Relaxed structures: Mg2TeCl2

The amount of Sb in Mg2TeCl2 was varied, by putting it in place of one Te atom in cells of 65, 35 and 20 atoms. In each cell the atoms and the lattice relaxed.

Mg2TeCl2 (R-3m), relaxed in vdW-DF3-opt1 (Quantum ESPRESSO):
{"group": "R-3m", "cell": {"a": 3.92, "c": 26.995}, "sites": [["Cl", "6c", 0, 0, 0.2205], ["Mg", "6c", 0, 0, 0.3999], ["Te", "3a", 0, 0, 0]]}

Mg2TeCl2 (R-3m), relaxed in r2SCAN+rVV10 (our DFT code):
{"group": "R-3m", "cell": {"a": 3.921, "c": 27.199}, "sites": [["Cl", "6c", 0, 0, 0.2214], ["Mg", "6c", 0, 0, 0.3993], ["Te", "3a", 0, 0, 0]]}

Mg2TeCl2 (R-3m), relaxed in LDA (CP2K):
{"group": "R-3m", "cell": {"a": 3.938, "c": 25.939}, "sites": [["Cl", "6c", 0, 0, 0.217], ["Mg", "6c", 0, 0, 0.4021], ["Te", "3a", 0, 0, 0]]}

Sb substituting for Te in Mg2TeCl2 (R-3m), 7.69% Sb, relaxed in r2SCAN+D3(BJ) (our DFT code):
{"group": "R-3", "cell": {"a": 14.044, "c": 27.338}, "sites": [["Cl", "6c", 0, 0, 0.2216], ["Cl", "18f", 0.0242, 0.5888, 0.445], ["Cl", "18f", 0.0258, 0.5893, 0.8882], ["Cl", "18f", 0.0511, 0.1791, 0.5547], ["Cl", "18f", 0.0521, 0.1835, 0.1138], ["Mg", "6c", 0, 0, 0.3995], ["Mg", "18f", 0.0252, 0.5899, 0.2669], ["Mg", "18f", 0.0253, 0.5907, 0.0662], ["Mg", "18f", 0.0495, 0.174, 0.9336], ["Mg", "18f", 0.0521, 0.1803, 0.7329], ["Sb", "3a", 0, 0, 0], ["Te", "18f", 0.0259, 0.589, 0.6667], ["Te", "18f", 0.0517, 0.1798, 0.3334]]}

Sb substituting for Te in Mg2TeCl2 (R-3m), 7.69% Sb, relaxed in rVV10 (our DFT code):
{"group": "R-3", "cell": {"a": 14.247, "c": 27.273}, "sites": [["Cl", "6c", 0, 0, 0.2201], ["Cl", "18f", 0.024, 0.4354, 0.4464], ["Cl", "18f", 0.0257, 0.4365, 0.8868], ["Cl", "18f", 0.0511, 0.8721, 0.5533], ["Cl", "18f", 0.0522, 0.8685, 0.1152], ["Mg", "6c", 0, 0, 0.4007], ["Mg", "18f", 0.0252, 0.4354, 0.2657], ["Mg", "18f", 0.0253, 0.4347, 0.0675], ["Mg", "18f", 0.0496, 0.8755, 0.9325], ["Mg", "18f", 0.0521, 0.8718, 0.7341], ["Sb", "3a", 0, 0, 0], ["Te", "18f", 0.0254, 0.4364, 0.6667], ["Te", "18f", 0.0516, 0.8719, 0.3335]]}

Sb substituting for Te in Mg2TeCl2 (R-3m), 7.69% Sb, relaxed in r2SCAN+rVV10 (our DFT code):
{"group": "R-3", "cell": {"a": 14.072, "c": 27.386}, "sites": [["Cl", "6c", 0, 0, 0.2216], ["Cl", "18f", 0.0242, 0.5888, 0.4449], ["Cl", "18f", 0.0258, 0.5893, 0.8883], ["Cl", "18f", 0.0511, 0.1791, 0.5548], ["Cl", "18f", 0.0522, 0.1835, 0.1137], ["Mg", "6c", 0, 0, 0.3995], ["Mg", "18f", 0.0251, 0.5899, 0.2669], ["Mg", "18f", 0.0253, 0.5907, 0.0662], ["Mg", "18f", 0.0495, 0.174, 0.9336], ["Mg", "18f", 0.0521, 0.1803, 0.7329], ["Sb", "3a", 0, 0, 0], ["Te", "18f", 0.0257, 0.589, 0.6667], ["Te", "18f", 0.0517, 0.1798, 0.3334]]}

Sb substituting for Te in Mg2TeCl2 (R-3m), 14.3% Sb, spin-polarized, relaxed in r2SCAN+D3(BJ) (our DFT code):
{"group": "R-3", "cell": {"a": 10.268, "c": 27.481}, "sites": [["Cl", "6c", 0, 0, 0.2215], ["Cl", "18f", 0.0455, 0.2372, 0.4448], ["Cl", "18f", 0.0477, 0.2431, 0.8865], ["Mg", "6c", 0, 0, 0.3995], ["Mg", "18f", 0.0462, 0.2315, 0.0668], ["Mg", "18f", 0.0494, 0.2394, 0.2669], ["Sb", "3a", 0, 0, 0], ["Te", "18f", 0.0493, 0.239, 0.6669]]}

Sb substituting for Te in Mg2TeCl2 (R-3m), 14.3% Sb, spin-polarized, relaxed in rVV10 (our DFT code):
{"group": "R-3", "cell": {"a": 10.417, "c": 27.429}, "sites": [["Cl", "6c", 0, 0, 0.2199], ["Cl", "18f", 0.0452, 0.2371, 0.4462], ["Cl", "18f", 0.0474, 0.2431, 0.8851], ["Mg", "6c", 0, 0, 0.4007], ["Mg", "18f", 0.0463, 0.2316, 0.0679], ["Mg", "18f", 0.0493, 0.2393, 0.2656], ["Sb", "3a", 0, 0, 0], ["Te", "18f", 0.0488, 0.2385, 0.667]]}

Sb substituting for Te in Mg2TeCl2 (R-3m), 14.3% Sb, spin-polarized, relaxed in r2SCAN+rVV10 (our DFT code):
{"group": "R-3", "cell": {"a": 10.289, "c": 27.531}, "sites": [["Cl", "6c", 0, 0, 0.2215], ["Cl", "18f", 0.0455, 0.2373, 0.4448], ["Cl", "18f", 0.0477, 0.2431, 0.8865], ["Mg", "6c", 0, 0, 0.3995], ["Mg", "18f", 0.0462, 0.2315, 0.0668], ["Mg", "18f", 0.0494, 0.2394, 0.2669], ["Sb", "3a", 0, 0, 0], ["Te", "18f", 0.0493, 0.239, 0.6669]]}

Sb substituting for Te in Mg2TeCl2 (R-3m), 14.3% Sb, spin-polarized, relaxed in HSE06+D3(BJ) (VASP):
{"group": "R-3", "cell": {"a": 10.127, "c": 27.102}, "sites": [["Cl", "6c", 0, 0, 0.2204], ["Cl", "18f", 0.0451, 0.2371, 0.4458], ["Cl", "18f", 0.0476, 0.2431, 0.8854], ["Mg", "6c", 0, 0, 0.3999], ["Mg", "18f", 0.0461, 0.2312, 0.0674], ["Mg", "18f", 0.0494, 0.2394, 0.2663], ["Sb", "3a", 0, 0, 0], ["Te", "18f", 0.0493, 0.239, 0.667]]}

Sb substituting for Te in Mg2TeCl2 (R-3m), 14.3% Sb, spin-polarized, relaxed in LDA (CP2K):
{"group": "R-3", "cell": {"a": 10.326, "c": 26.341}, "sites": [["Cl", "6c", 0, 0, 0.2171], ["Cl", "18f", 0.0449, 0.2369, 0.4489], ["Cl", "18f", 0.0472, 0.2433, 0.8824], ["Mg", "6c", 0, 0, 0.402], ["Mg", "18f", 0.0457, 0.2317, 0.0694], ["Mg", "18f", 0.0496, 0.2394, 0.2642], ["Sb", "3a", 0, 0, 0], ["Te", "18f", 0.049, 0.2387, 0.6671]]}

Sb substituting for Te in Mg2TeCl2 (R-3m), 25% Sb, relaxed in r2SCAN+D3(BJ) (our DFT code):
{"group": "R-3m", "cell": {"a": 7.709, "c": 27.731}, "sites": [["Cl", "6c", 0, 0, 0.222], ["Cl", "18h", 0.005, 0.5025, 0.2202], ["Mg", "6c", 0, 0, 0.3999], ["Mg", "18h", 0.0057, 0.5029, 0.5996], ["Sb", "3a", 0, 0, 0], ["Te", "9e", 0, 0.5, 0]]}

Sb substituting for Te in Mg2TeCl2 (R-3m), 25% Sb, relaxed in rVV10 (our DFT code):
{"group": "R-3m", "cell": {"a": 7.826, "c": 27.68}, "sites": [["Cl", "6c", 0, 0, 0.2206], ["Cl", "18h", 0.0052, 0.5026, 0.2188], ["Mg", "6c", 0, 0, 0.4011], ["Mg", "18h", 0.0055, 0.5028, 0.5984], ["Sb", "3a", 0, 0, 0], ["Te", "9e", 0, 0.5, 0]]}

Sb substituting for Te in Mg2TeCl2 (R-3m), 25% Sb, relaxed in vdW-DF3-opt1 (Quantum ESPRESSO):
{"group": "R-3m", "cell": {"a": 7.719, "c": 27.599}, "sites": [["Cl", "6c", 0, 0, 0.2214], ["Cl", "18h", 0.0051, 0.5025, 0.2194], ["Mg", "6c", 0, 0, 0.4005], ["Mg", "18h", 0.0059, 0.5029, 0.5992], ["Sb", "3a", 0, 0, 0], ["Te", "9e", 0, 0.5, 0]]}

Sb substituting for Te in Mg2TeCl2 (R-3m), 25% Sb, relaxed in r2SCAN+rVV10 (our DFT code):
{"group": "R-3m", "cell": {"a": 7.724, "c": 27.788}, "sites": [["Cl", "6c", 0, 0, 0.2221], ["Cl", "18h", 0.0051, 0.5026, 0.2202], ["Mg", "6c", 0, 0, 0.3999], ["Mg", "18h", 0.0057, 0.5028, 0.5996], ["Sb", "3a", 0, 0, 0], ["Te", "9e", 0, 0.5, 0]]}

Sb substituting for Te in Mg2TeCl2 (R-3m), 25% Sb, relaxed in HSE06+D3(BJ) (our DFT code):
{"group": "R-3m", "cell": {"a": 7.613, "c": 27.375}, "sites": [["Cl", "6c", 0, 0, 0.2211], ["Cl", "18h", 0.0049, 0.5024, 0.2192], ["Mg", "6c", 0, 0, 0.4004], ["Mg", "18h", 0.0056, 0.5028, 0.599], ["Sb", "3a", 0, 0, 0], ["Te", "9e", 0, 0.5, 0]]}

Sb substituting for Te in Mg2TeCl2 (R-3m), 25% Sb, relaxed in LDA (CP2K):
{"group": "R-3m", "cell": {"a": 7.751, "c": 26.552}, "sites": [["Cl", "6c", 0, 0, 0.2177], ["Cl", "18h", 0.0054, 0.5027, 0.2159], ["Mg", "6c", 0, 0, 0.4025], ["Mg", "18h", 0.0057, 0.5029, 0.5968], ["Sb", "3a", 0, 0, 0], ["Te", "9e", 0, 0.5, 0]]}
